Relaxed structures from a DFT study of the ligand transfer F* + Hacac → acac* + HF, which hands acac to a top Zr atom (originally bonded to 6 F) on β-ZrF4(100)

They can include metastable forms and reference structures, such as a clean host or a free molecule. Learned potentials proposed many of the starting structures, and made any amorphous part.

A slab (C5F128H8O2Zr32), relaxed in r2SCAN+rVV10 with the first 54 atoms held:
175
Lattice="12.5928 0 0 3.1541 12.1914 0 0 0 30" pbc="T T F"
F 8.293 0.229 6.013
F 3.203 1.425 6
F 3.574 6.325 6.014
F 11.076 7.521 6
F 10.513 4.226 6.604
F 6.764 6.041 6.618
F 5.794 10.322 6.604
F 14.638 12.137 6.617
F 1.495 4.386 6.896
F 9.369 10.482 6.896
F 5.878 0.895 7.079
F 13.751 6.991 7.079
F 4.005 3.724 7.285
F 11.879 9.819 7.285
Zr 4.113 1.719 7.613
Zr 2.83 5.574 7.57
Zr 11.987 7.815 7.613
Zr 10.704 11.67 7.57
F 10.845 2.102 8.087
F 6.126 8.197 8.088
F 8.74 5.354 8.188
F 4.021 11.45 8.188
F 11.486 5.972 8.32
F 6.767 12.068 8.32
F 4.787 5.819 8.4
F 12.66 11.915 8.4
Zr 11.532 0.152 8.48
Zr 10.416 4.125 8.471
Zr 6.812 6.248 8.48
Zr 5.697 10.221 8.471
F 7.436 0.999 9.049
F 2.662 2.151 9
F 2.717 7.094 9.049
F 10.536 8.247 9.001
F 0.376 1.393 9.327
F 5.309 2.244 9.284
F 8.855 3.015 9.265
F 12.305 3.808 9.312
F 6.688 4.335 9.289
F 8.249 7.488 9.327
F 13.182 8.34 9.285
F 4.135 9.111 9.265
F 7.586 9.904 9.312
F 14.561 10.431 9.289
F 2.225 4.56 9.396
F 10.1 10.656 9.396
F 10.72 0.757 10.428
Zr 7.088 2.545 10.386
Zr 1.327 2.974 10.4
F 10.132 5.055 10.414
F 6.001 6.853 10.428
Zr 2.369 8.641 10.386
Zr 9.201 9.069 10.4
F 5.413 11.15 10.414
F 6.206 0.957 11.448
F 14.084 7.047 11.441
F 9.707 7.286 11.449
F 1.832 1.196 11.453
F 8.641 1.645 11.489
F 3.093 3.345 11.498
F 8.028 4.056 11.46
F 13.399 4.639 11.55
F 3.921 7.74 11.484
F 10.966 9.432 11.483
F 13.496 9.573 11.548
F 3.309 10.155 11.46
F 8.662 10.742 11.536
F 12.282 2.461 11.568
F 5.622 3.472 11.558
F 7.566 8.553 11.564
Zr 9.382 5.391 12.342
Zr 4.662 11.488 12.347
F 12.212 0.101 12.372
Zr 10.611 1.464 12.368
F 10.289 3.485 12.391
F 7.493 6.193 12.37
Zr 5.885 7.562 12.368
F 5.576 9.586 12.377
F 12.962 11.782 12.739
F 5.091 5.682 12.753
F 11.389 5.678 12.777
F 6.665 11.785 12.782
F 12.472 7.881 13.142
F 10.559 11.268 13.105
F 4.61 1.788 13.175
Zr 4.299 3.815 13.176
F 2.692 5.182 13.151
Zr 13.402 5.992 13.162
Zr 12.174 9.911 13.161
Zr 8.679 12.078 13.158
F 1.498 0.657 13.983
F 6.909 1.238 13.982
F 9.294 1.778 13.973
F 2.655 2.845 14.046
F 8.617 4.332 14.02
F 9.383 6.747 13.964
F 2.174 7.371 13.966
F 4.572 7.889 13.964
F 10.533 8.929 14.034
F 8.366 10.142 14.033
F 3.91 10.429 14.013
F 11.804 1.86 14.102
F 6.234 3.646 14.064
F 13.078 4.056 14.055
F 7.088 7.969 14.076
F 14.086 9.754 14.061
F 4.863 0.173 15.11
Zr 7.82 2.715 15.109
F 4.185 4.598 15.117
F 12.739 6.301 15.105
Zr 8.856 8.405 15.128
Zr 3.096 8.838 15.127
F 12.01 10.705 15.081
Zr 0.973 2.318 15.156
F 9.621 3.187 16.069
F 4.891 9.222 16.11
F 8.239 0.973 16.23
F 2.655 1.496 16.234
F 6.042 2.215 16.188
F 8.071 6.761 16.197
F 3.492 7.026 16.173
F 10.479 7.551 16.233
F 13.934 8.32 16.23
F 9.759 9.993 16.245
F 0.297 0.697 16.318
F 1.909 3.909 16.254
F 2.692 10.372 16.444
F 12.204 3.064 16.513
F 7.417 4.205 16.536
F 7.458 9.146 16.473
Zr 4.514 1.116 17.047
Zr 3.359 5.148 17.045
Zr 11.24 11.227 17.038
F 11.469 5.354 17.142
F 5.431 5.733 17.141
Zr 12.377 7.22 17.05
F 13.266 11.679 17.098
F 6.753 11.465 17.215
F 4.137 3.232 17.402
F 14.094 6.056 17.439
F 11.946 9.276 17.363
F 9.382 12.158 17.417
Zr 10.62 3.571 17.907
Zr 7.321 5.742 17.897
Zr 5.99 9.561 17.933
Zr 15.163 11.853 17.955
F 11.091 1.516 18.138
F 4.463 10.99 18.136
F 9.271 5.332 18.234
F 7.069 7.656 18.468
F 8.979 2.886 18.639
F 4.6 8.423 18.602
F 4.384 1.153 18.937
F 3.554 5.37 18.907
F 12.181 7.188 18.922
F 11.358 11.345 18.912
H 1.119 2.269 19.207
F 14.479 10.627 19.228
O 1.859 2.89 19.414
O 0.431 0.732 19.53
F 11.694 3.818 19.458
F 6.754 4.936 19.506
F 6.72 10.134 19.592
H 4.287 3.414 20.283
C 2.428 2.461 20.515
C 1.066 0.422 20.616
H 4.131 10.492 20.656
C 3.507 3.318 21.039
C 2.033 1.283 21.134
H 3.122 4.325 21.208
C 3.892 11.339 21.304
H 15.41 11.286 21.489
H 2.544 0.994 22.039
H 3.926 2.909 21.953
H 4.442 11.241 22.235

A slab (C5F128H8O2Zr32), relaxed in r2SCAN+rVV10 with the first 54 atoms held:
175
Lattice="12.5928 0 0 3.1541 12.1914 0 0 0 30" pbc="T T F"
F 8.293 0.229 6.013
F 3.203 1.425 6
F 3.574 6.325 6.014
F 11.076 7.521 6
F 10.513 4.226 6.604
F 6.764 6.041 6.618
F 5.794 10.322 6.604
F 14.638 12.137 6.617
F 1.495 4.386 6.896
F 9.369 10.482 6.896
F 5.878 0.895 7.079
F 13.751 6.991 7.079
F 4.005 3.724 7.285
F 11.879 9.819 7.285
Zr 4.113 1.719 7.613
Zr 2.83 5.574 7.57
Zr 11.987 7.815 7.613
Zr 10.704 11.67 7.57
F 10.845 2.102 8.087
F 6.126 8.197 8.088
F 8.74 5.354 8.188
F 4.021 11.45 8.188
F 11.486 5.972 8.32
F 6.767 12.068 8.32
F 4.787 5.819 8.4
F 12.66 11.915 8.4
Zr 11.532 0.152 8.48
Zr 10.416 4.125 8.471
Zr 6.812 6.248 8.48
Zr 5.697 10.221 8.471
F 7.436 0.999 9.049
F 2.662 2.151 9
F 2.717 7.094 9.049
F 10.536 8.247 9.001
F 0.376 1.393 9.327
F 5.309 2.244 9.284
F 8.855 3.015 9.265
F 12.305 3.808 9.312
F 6.688 4.335 9.289
F 8.249 7.488 9.327
F 13.182 8.34 9.285
F 4.135 9.111 9.265
F 7.586 9.904 9.312
F 14.561 10.431 9.289
F 2.225 4.56 9.396
F 10.1 10.656 9.396
F 10.72 0.757 10.428
Zr 7.088 2.545 10.386
Zr 1.327 2.974 10.4
F 10.132 5.055 10.414
F 6.001 6.853 10.428
Zr 2.369 8.641 10.386
Zr 9.201 9.069 10.4
F 5.413 11.15 10.414
F 6.193 0.955 11.44
F 14.098 7.052 11.449
F 9.72 7.287 11.444
F 1.831 1.196 11.456
F 8.637 1.642 11.495
F 3.101 3.336 11.49
F 8.028 4.054 11.463
F 3.925 7.738 11.481
F 10.955 9.448 11.501
F 13.485 9.591 11.532
F 3.309 10.15 11.455
F 8.67 10.747 11.534
F 12.279 2.461 11.563
F 5.625 3.46 11.572
F 13.399 4.637 11.552
F 7.576 8.549 11.569
Zr 9.387 5.393 12.336
Zr 4.663 11.483 12.345
F 12.209 0.093 12.362
Zr 10.614 1.464 12.369
F 10.287 3.484 12.384
F 7.502 6.196 12.364
Zr 5.881 7.56 12.369
F 5.586 9.582 12.36
F 5.103 5.677 12.753
F 11.388 5.67 12.779
F 6.669 11.781 12.798
F 12.955 11.789 12.76
F 2.705 5.2 13.109
F 12.468 7.88 13.095
F 4.603 1.787 13.212
Zr 4.286 3.819 13.176
Zr 13.403 5.993 13.171
Zr 12.183 9.906 13.161
F 10.559 11.263 13.16
Zr 8.685 12.08 13.154
F 6.932 1.288 13.912
F 1.49 0.638 13.986
F 9.323 1.805 13.994
F 2.63 2.86 14.029
F 8.624 4.341 14.03
F 9.393 6.758 13.96
F 2.156 7.348 14.025
F 4.559 7.885 13.962
F 14.082 9.728 14.036
F 8.367 10.106 14
F 3.923 10.406 13.984
F 11.829 1.857 14.083
F 6.214 3.673 14.084
F 13.107 4.097 14.082
F 7.076 7.952 14.081
F 10.573 8.925 14.083
F 4.973 0.134 15.123
Zr 7.807 2.728 15.091
F 4.147 4.62 15.117
F 12.681 6.367 15.098
Zr 8.848 8.402 15.121
F 12.046 10.708 15.122
Zr 0.978 2.294 15.17
Zr 3.102 8.851 15.153
F 4.887 9.212 16.128
F 8.237 0.929 16.18
F 2.722 1.461 16.155
F 6.078 2.177 16.188
F 9.536 3.17 16.163
F 8.062 6.743 16.178
F 3.49 7.037 16.217
F 9.743 10.048 16.218
F 1.903 3.848 16.321
F 10.446 7.594 16.283
F 13.931 8.383 16.271
F 15.301 10.498 16.297
F 0.346 0.739 16.405
F 12.139 3.143 16.369
F 7.347 4.219 16.521
F 7.462 9.131 16.469
Zr 11.228 11.23 17.008
Zr 4.527 1.11 17.059
Zr 3.338 5.135 17.059
F 11.467 5.4 17.135
Zr 12.373 7.254 17.051
F 6.819 11.453 17.186
F 13.242 11.682 17.214
F 4.16 3.213 17.347
F 5.378 5.728 17.269
F 14.071 6.065 17.394
F 11.904 9.312 17.412
F 9.425 12.173 17.504
Zr 10.691 3.584 17.896
Zr 7.322 5.743 17.894
F 11.217 1.587 18.034
Zr 6.013 9.571 17.952
Zr 15.175 11.794 18.03
F 4.528 11.012 18.086
F 9.267 5.273 18.184
F 7.126 7.648 18.472
F 4.668 8.398 18.632
F 14.745 10.121 18.834
F 4.328 1.169 18.938
F 9.174 2.85 18.861
F 3.373 5.138 18.942
F 12.191 7.214 18.926
F 11.376 11.389 18.965
F 11.864 3.906 19.372
F 6.869 4.918 19.529
O 0.447 0.602 19.59
F 6.865 10.125 19.553
H 12.702 11.808 19.641
O 13.611 12.156 19.869
H 1.394 3.105 20.505
C 12.844 1.354 20.591
H 2.343 1.649 20.818
H 8.476 1.573 20.802
C 10.442 0.839 20.87
C 1.411 2.158 21.057
C 11.592 1.477 21.241
C 9.129 1.059 21.515
H 8.66 0.105 21.765
H 11.526 2.168 22.068
H 1.346 2.395 22.117
H 9.225 1.668 22.409

A slab (C5F128H8O2Zr32), relaxed in r2SCAN+rVV10 with the first 54 atoms held:
175
Lattice="12.5928 0 0 3.1541 12.1914 0 0 0 30" pbc="T T F"
F 8.293 0.229 6.013
F 3.203 1.425 6
F 3.574 6.325 6.014
F 11.076 7.521 6
F 10.513 4.226 6.604
F 6.764 6.041 6.618
F 5.794 10.322 6.604
F 14.638 12.137 6.617
F 1.495 4.386 6.896
F 9.369 10.482 6.896
F 5.878 0.895 7.079
F 13.751 6.991 7.079
F 4.005 3.724 7.285
F 11.879 9.819 7.285
Zr 4.113 1.719 7.613
Zr 2.83 5.574 7.57
Zr 11.987 7.815 7.613
Zr 10.704 11.67 7.57
F 10.845 2.102 8.087
F 6.126 8.197 8.088
F 8.74 5.354 8.188
F 4.021 11.45 8.188
F 11.486 5.972 8.32
F 6.767 12.068 8.32
F 4.787 5.819 8.4
F 12.66 11.915 8.4
Zr 11.532 0.152 8.48
Zr 10.416 4.125 8.471
Zr 6.812 6.248 8.48
Zr 5.697 10.221 8.471
F 7.436 0.999 9.049
F 2.662 2.151 9
F 2.717 7.094 9.049
F 10.536 8.247 9.001
F 0.376 1.393 9.327
F 5.309 2.244 9.284
F 8.855 3.015 9.265
F 12.305 3.808 9.312
F 6.688 4.335 9.289
F 8.249 7.488 9.327
F 13.182 8.34 9.285
F 4.135 9.111 9.265
F 7.586 9.904 9.312
F 14.561 10.431 9.289
F 2.225 4.56 9.396
F 10.1 10.656 9.396
F 10.72 0.757 10.428
Zr 7.088 2.545 10.386
Zr 1.327 2.974 10.4
F 10.132 5.055 10.414
F 6.001 6.853 10.428
Zr 2.369 8.641 10.386
Zr 9.201 9.069 10.4
F 5.413 11.15 10.414
F 6.205 0.955 11.444
F 14.09 7.046 11.445
F 9.708 7.287 11.448
F 1.831 1.195 11.455
F 8.64 1.645 11.489
F 3.092 3.341 11.501
F 8.028 4.057 11.456
F 3.921 7.74 11.484
F 10.961 9.435 11.493
F 13.495 9.574 11.545
F 3.308 10.155 11.459
F 8.664 10.744 11.533
F 12.282 2.461 11.569
F 5.622 3.47 11.562
F 13.398 4.637 11.551
F 7.565 8.554 11.564
Zr 9.382 5.392 12.339
Zr 4.662 11.485 12.347
F 12.212 0.1 12.372
Zr 10.61 1.464 12.367
F 10.29 3.485 12.39
F 7.493 6.195 12.366
Zr 5.884 7.561 12.369
F 5.575 9.585 12.377
F 12.962 11.782 12.738
F 5.091 5.68 12.751
F 11.389 5.677 12.777
F 6.664 11.781 12.788
F 2.691 5.178 13.145
F 12.478 7.881 13.134
F 10.56 11.265 13.121
F 4.605 1.785 13.174
Zr 4.297 3.815 13.179
Zr 13.402 5.991 13.164
Zr 12.179 9.911 13.166
Zr 8.682 12.078 13.153
F 1.493 0.654 13.986
F 6.912 1.25 13.963
F 9.298 1.782 13.972
F 8.603 4.336 14.006
F 9.386 6.75 13.963
F 2.175 7.356 13.988
F 4.568 7.887 13.967
F 8.373 10.132 14.022
F 3.909 10.428 14.012
F 11.805 1.855 14.104
F 2.659 2.845 14.064
F 6.221 3.649 14.07
F 13.083 4.053 14.064
F 7.086 7.968 14.075
F 10.554 8.926 14.056
F 14.093 9.745 14.057
F 4.88 0.165 15.105
Zr 7.819 2.72 15.105
F 4.176 4.617 15.12
F 12.723 6.307 15.1
Zr 8.857 8.405 15.128
Zr 3.098 8.838 15.138
F 12.036 10.715 15.088
Zr 0.968 2.308 15.159
F 9.611 3.22 16.051
F 4.901 9.233 16.101
F 8.251 0.972 16.217
F 2.648 1.468 16.23
F 6.057 2.204 16.185
F 8.057 6.763 16.191
F 3.507 7.037 16.203
F 13.934 8.323 16.233
F 9.763 10.004 16.238
F 0.287 0.7 16.349
F 1.897 3.894 16.275
F 10.462 7.548 16.252
F 2.693 10.383 16.447
F 12.183 3.059 16.503
F 7.385 4.222 16.518
F 7.463 9.147 16.467
Zr 4.522 1.11 17.04
Zr 3.348 5.141 17.05
Zr 12.369 7.223 17.049
Zr 11.246 11.232 17.039
F 11.488 5.346 17.143
F 13.273 11.712 17.146
F 5.393 5.71 17.245
F 6.783 11.453 17.208
F 4.126 3.203 17.352
F 14.092 6.066 17.428
F 11.949 9.281 17.351
F 9.396 12.165 17.423
Zr 10.612 3.564 17.903
Zr 7.328 5.739 17.901
Zr 5.995 9.562 17.926
Zr 15.172 11.845 17.989
F 4.501 11.025 18.106
F 11.147 1.542 18.208
F 9.278 5.328 18.197
F 7.061 7.657 18.454
H 1.517 2.433 18.551
F 8.944 2.863 18.561
F 4.593 8.437 18.583
F 4.376 1.148 18.928
F 3.417 5.151 18.934
F 12.173 7.197 18.918
F 11.35 11.324 18.916
F 14.527 10.527 19.198
F 11.529 3.941 19.526
C 1.679 2.424 19.633
F 6.849 4.982 19.556
F 6.771 10.11 19.58
O 0.339 0.455 19.743
H 2.69 2.749 19.859
H 0.963 3.134 20.056
C 1.384 1.074 20.177
H 3.547 11.147 20.73
C 2.196 0.502 21.156
O 4.116 10.676 21.378
H 3.079 1.04 21.465
C 5.143 11.427 21.682
H 6.57 9.959 22.108
C 6.085 10.79 22.626
H 6.845 11.487 22.968
H 5.538 10.374 23.473

A slab (C5F127H7O2Zr32), relaxed in r2SCAN+rVV10 with the first 54 atoms held:
173
Lattice="12.5928 0 0 3.1541 12.1914 0 0 0 30" pbc="T T F"
F 8.293 0.229 6.013
F 3.203 1.425 6
F 3.574 6.325 6.014
F 11.076 7.521 6
F 10.513 4.226 6.604
F 6.764 6.041 6.618
F 5.794 10.322 6.604
F 14.638 12.137 6.617
F 1.495 4.386 6.896
F 9.369 10.482 6.896
F 5.878 0.895 7.079
F 13.751 6.991 7.079
F 4.005 3.724 7.285
F 11.879 9.819 7.285
Zr 4.113 1.719 7.613
Zr 2.83 5.574 7.57
Zr 11.987 7.815 7.613
Zr 10.704 11.67 7.57
F 10.845 2.102 8.087
F 6.126 8.197 8.088
F 8.74 5.354 8.188
F 4.021 11.45 8.188
F 11.486 5.972 8.32
F 6.767 12.068 8.32
F 4.787 5.819 8.4
F 12.66 11.915 8.4
Zr 11.532 0.152 8.48
Zr 10.416 4.125 8.471
Zr 6.812 6.248 8.48
Zr 5.697 10.221 8.471
F 7.436 0.999 9.049
F 2.662 2.151 9
F 2.717 7.094 9.049
F 10.536 8.247 9.001
F 0.376 1.393 9.327
F 5.309 2.244 9.284
F 8.855 3.015 9.265
F 12.305 3.808 9.312
F 6.688 4.335 9.289
F 8.249 7.488 9.327
F 13.182 8.34 9.285
F 4.135 9.111 9.265
F 7.586 9.904 9.312
F 14.561 10.431 9.289
F 2.225 4.56 9.396
F 10.1 10.656 9.396
F 10.72 0.757 10.428
Zr 7.088 2.545 10.386
Zr 1.327 2.974 10.4
F 10.132 5.055 10.414
F 6.001 6.853 10.428
Zr 2.369 8.641 10.386
Zr 9.201 9.069 10.4
F 5.413 11.15 10.414
F 1.832 1.194 11.441
F 14.085 7.047 11.436
F 6.22 0.96 11.463
F 8.643 1.647 11.489
F 3.092 3.344 11.503
F 8.027 4.057 11.457
F 13.399 4.644 11.541
F 9.7 7.285 11.45
F 3.92 7.737 11.485
F 10.962 9.427 11.497
F 3.308 10.153 11.46
F 8.664 10.745 11.535
F 12.279 2.464 11.563
F 5.622 3.476 11.556
F 7.561 8.558 11.561
F 13.496 9.571 11.556
Zr 9.379 5.386 12.346
Zr 4.66 11.49 12.344
F 12.208 0.1 12.368
Zr 10.607 1.463 12.367
F 10.286 3.485 12.396
F 7.494 6.196 12.367
Zr 5.886 7.564 12.365
F 5.57 9.587 12.38
F 12.96 11.781 12.747
F 5.101 5.682 12.758
F 11.389 5.681 12.773
F 6.665 11.78 12.773
F 2.697 5.185 13.147
F 12.475 7.882 13.14
F 10.559 11.257 13.112
F 4.617 1.784 13.169
Zr 4.307 3.817 13.177
Zr 13.406 5.997 13.151
Zr 12.173 9.912 13.177
Zr 8.675 12.071 13.164
F 1.502 0.68 13.95
F 6.904 1.195 14.035
F 9.281 1.77 13.98
F 13.081 4.058 14.028
F 8.6 4.321 14.021
F 9.381 6.742 13.966
F 2.177 7.372 13.966
F 4.574 7.891 13.966
F 8.378 10.134 14.036
F 3.903 10.438 14.018
F 11.796 1.878 14.082
F 2.675 2.855 14.052
F 6.234 3.612 14.071
F 7.087 7.974 14.07
F 10.551 8.922 14.071
F 14.084 9.756 14.074
F 4.81 0.163 15.103
Zr 0.974 2.339 15.134
Zr 7.816 2.697 15.132
F 4.206 4.617 15.116
F 12.74 6.296 15.096
Zr 8.848 8.392 15.138
Zr 3.101 8.834 15.13
F 12.021 10.723 15.111
F 9.613 3.202 16.065
F 4.886 9.246 16.109
F 0.239 0.664 16.191
F 2.602 1.485 16.222
F 6.054 2.177 16.214
F 1.903 3.941 16.223
F 8.032 6.755 16.183
F 3.511 7.03 16.184
F 10.457 7.51 16.244
F 13.927 8.317 16.225
F 8.291 0.951 16.289
F 9.757 9.967 16.258
F 12.21 3.051 16.492
F 7.396 4.199 16.544
F 7.447 9.155 16.472
F 2.683 10.35 16.473
Zr 4.472 1.096 17.042
Zr 3.36 5.14 17.047
Zr 12.373 7.208 17.038
F 11.517 5.328 17.138
Zr 11.214 11.204 17.07
F 6.662 11.462 17.221
F 4.101 3.189 17.338
F 5.409 5.697 17.256
F 13.262 11.507 17.319
F 14.109 6.078 17.435
F 11.917 9.24 17.366
F 9.346 12.129 17.387
Zr 10.62 3.574 17.897
Zr 7.345 5.732 17.919
Zr 15.229 11.939 17.877
F 10.969 1.512 18.009
Zr 5.984 9.527 17.954
F 9.314 5.373 18.18
F 4.383 10.869 18.247
F 7.12 7.652 18.464
F 4.637 8.298 18.555
F 8.956 2.963 18.653
O 0.73 1.116 18.913
F 4.373 1.135 18.927
F 3.421 5.142 18.931
F 12.197 7.173 18.916
F 11.225 11.252 18.955
F 11.682 3.778 19.463
F 6.877 4.996 19.583
F 6.769 10.097 19.579
O 14.695 11.468 19.752
H 1.557 3.388 19.898
C 0.814 1.428 20.149
H 2.787 2.172 20.217
C 1.782 2.501 20.492
C 14.928 11.943 20.942
C 12.651 0.795 21.158
H 1.756 2.758 21.547
H 13.112 11.348 21.831
H 14.428 10.209 22.036
C 14.183 11.274 22.037
H 12.79 1.136 22.173
H 14.406 11.704 23.009
